Relaxed structures: Pnnm RuP2(101) on F-43m ZnTe(100)

1 cell of RuP2(101) on 2 of ZnTe(100), with [010] along [001]; the film is strained by +3.8% and +3.3% in the plane and −0.8% along its normal. The learned potential PET-MAD placed the film on the substrate, for up to three pairs of terminations. DFT then relaxed up to 6 Å on each side of the interface, with the rest of the substrate held and the rest of the film rigid, and the same atoms of each slab alone.

The strained slab of Pnnm RuP2(101) alone (36 P and 18 Ru atoms), relaxed in r2SCAN+rVV10:
54
Lattice="4.303 4.303 0 -4.303 4.303 0 0 0 33.6" pbc="T T F"
P 0.587 2.378 6.608
P -0.565 5.531 6.609
Ru 1.518 4.458 6.919
Ru -2.643 4.598 6.919
P -1.65 2.366 7.121
P -0.553 7.768 7.121
P 0.535 4.487 8.955
P -2.674 5.582 8.954
Ru -1.6 3.393 9.325
Ru 2.724 3.413 9.326
P -0.538 1.253 9.725
P 0.56 6.655 9.723
P 1.593 3.438 11.417
P -1.631 4.531 11.41
Ru -0.552 2.366 11.814
Ru -0.552 6.667 11.815
P -3.777 4.505 12.217
P 1.605 5.602 12.211
P -0.587 3.487 13.903
P -1.666 6.697 13.911
Ru 0.491 1.322 14.308
Ru 0.492 5.623 14.309
P -2.733 3.461 14.711
P 2.649 4.558 14.704
P 0.456 2.443 16.397
P -0.623 5.654 16.404
Ru -2.768 4.581 16.801
Ru 1.536 4.579 16.802
P -1.689 2.417 17.204
P -0.61 7.817 17.198
P 0.421 4.61 18.898
P -2.803 5.702 18.89
Ru -1.724 3.537 19.295
Ru 2.58 3.536 19.296
P -0.645 1.373 19.698
P 0.434 6.774 19.691
P 1.465 3.566 21.391
P -1.759 4.659 21.384
Ru -0.68 2.494 21.788
Ru -0.679 6.795 21.79
P -3.904 4.632 22.191
P 1.478 5.73 22.185
P -0.679 3.606 23.878
P -1.792 6.798 23.881
Ru 0.384 1.457 24.253
Ru 0.359 5.737 24.253
P -2.841 3.587 24.664
P 2.528 4.66 24.663
P 0.368 2.533 26.514
P -0.71 5.758 26.519
Ru -2.92 4.622 26.654
Ru 1.503 4.743 26.655
P -1.861 2.533 26.985
P 3.59 3.687 26.987

The interface (36 P, 18 Ru, 12 Te and 12 Zn atoms), relaxed in r2SCAN+rVV10:
78
Lattice="4.303 4.303 0 -4.303 4.303 0 0 0 53.76" pbc="T T F"
Te 0.006 6.438 6.888
Zn -1.569 6.461 8.815
Zn 1.576 6.464 8.82
Te -2.152 4.312 10.211
Te 2.153 4.307 10.209
Zn 0 0.021 11.749
Zn 0.001 4.281 11.746
Te 0 2.151 13.261
Te 0 6.455 13.261
Zn -2.151 2.151 14.782
Zn 2.151 2.151 14.782
Te -2.151 4.303 16.303
Te 2.151 4.303 16.303
Zn 0 0 17.825
Zn 0 4.303 17.825
Te 0 2.151 19.346
Te 0 6.455 19.346
Zn -2.136 2.23 20.873
Zn -2.191 6.396 20.881
Te 2.464 4.299 22.321
Te -1.952 4.306 22.443
Zn -3.996 4.096 24.052
Te -0.025 2.46 24.391
Zn 1.087 4.868 24.442
P -1.389 2.462 26.434
P -0.204 7.795 26.388
Ru 0.783 1.299 26.726
Ru 0.828 5.731 26.753
P 1.878 3.541 26.98
P -1.335 4.671 26.978
P -0.221 1.362 28.791
P 0.869 6.766 28.832
Ru -2.358 4.603 29.177
Ru 1.932 4.585 29.165
P -0.214 3.535 29.554
P -1.303 6.745 29.578
P -3.485 4.628 31.261
P 1.897 5.721 31.254
Ru -1.327 3.554 31.66
Ru 2.976 3.556 31.658
P 0.831 2.489 32.055
P -0.248 5.694 32.061
P 2.941 4.677 33.747
P -2.441 3.584 33.755
Ru -0.283 2.51 34.153
Ru -0.283 6.815 34.152
P -2.428 5.748 34.548
P 0.795 4.65 34.555
P -1.397 2.54 36.248
P -0.318 7.936 36.241
Ru 0.761 1.466 36.647
Ru 0.76 5.771 36.645
P 1.839 3.607 37.048
P -1.385 4.704 37.042
P -0.353 1.496 38.742
P 0.726 6.892 38.734
Ru -2.498 4.725 39.14
Ru 1.804 4.727 39.139
P -0.341 3.66 39.535
P -1.42 6.866 39.542
P -3.613 4.756 41.235
P 1.769 5.848 41.228
Ru -1.454 3.682 41.633
Ru 2.848 3.683 41.633
P 0.703 2.617 42.029
P -0.376 5.822 42.035
P -2.566 3.684 43.725
P 2.849 4.796 43.722
Ru -0.416 2.623 44.097
Ru -0.391 6.949 44.097
P 0.687 4.777 44.508
P -2.55 5.85 44.507
P -1.485 2.645 46.363
P -0.407 8.026 46.358
Ru 0.728 1.63 46.499
Ru 0.608 5.811 46.498
P 1.667 3.723 46.829
P -1.488 4.877 46.831
